Relaxed crystal structures

Fe2Co3Ga (P-3m1), relaxed in r2SCAN:
{"group": "P-3m1", "cell": {"a": 4.011, "c": 9.839}, "sites": [["Fe", "1a", 0, 0, 0], ["Fe", "1b", 0, 0, 0.5], ["Fe", "2d", "1/3", "2/3", 0.169], ["Co", "2c", 0, 0, 0.2455], ["Co", "2d", "1/3", "2/3", 0.4168], ["Co", "2d", "1/3", "2/3", 0.9212], ["Ga", "2d", "1/3", "2/3", 0.6665]]}

Fe2Co13 (P-1), relaxed in r2SCAN:
{"group": "P-1", "cell": {"a": 4.302, "b": 5.57, "c": 7.488, "alpha": 102.77, "beta": 106.33, "gamma": 97.58}, "sites": [["Fe", "2i", 0.4003, 0.7958, 0.5344], ["Co", "1a", 0, 0, 0], ["Co", "2i", 0.0092, 0.0028, 0.6702], ["Co", "2i", 0.1895, 0.3967, 0.2624], ["Co", "2i", 0.2018, 0.401, 0.9335], ["Co", "2i", 0.2051, 0.4005, 0.6035], ["Co", "2i", 0.3947, 0.7973, 0.1952], ["Co", "2i", 0.4043, 0.8002, 0.8699]]}

Fe2Co13 (I4/mmm), relaxed in r2SCAN:
{"group": "I4/mmm", "cell": {"a": 2.809, "c": 42.164}, "sites": [["Co", "2a", 0, 0, 0], ["Co", "4e", 0, 0, 0.0675], ["Co", "4e", 0, 0, 0.1341], ["Co", "4e", 0, 0, 0.2004], ["Co", "4e", 0, 0, 0.2666], ["Co", "4e", 0, 0, 0.3327], ["Co", "4e", 0, 0, 0.3985], ["Fe", "4e", 0, 0, 0.466]]}

FeCo4Ga (C2/m), relaxed in r2SCAN:
{"group": "C2/m", "cell": {"a": 8.962, "b": 2.889, "c": 5.592, "beta": 107.95}, "sites": [["Fe", "2a", 0, 0, 0], ["Co", "4i", 0.3296, 0, 0.1577], ["Co", "4i", 0.3293, 0, 0.6694], ["Ga", "2c", 0, 0, 0.5]]}

Fe5Co6Al (Immm), relaxed in r2SCAN:
{"group": "Immm", "cell": {"a": 4.015, "b": 5.678, "c": 12.056}, "sites": [["Fe", "2a", 0, 0, 0], ["Fe", "4i", 0, 0, 0.3353], ["Fe", "4j", 0.5, 0, 0.1671], ["Co", "4h", 0, 0.2561, 0.5], ["Co", "8l", 0, 0.2468, 0.169], ["Al", "2d", 0.5, 0, 0.5]]}
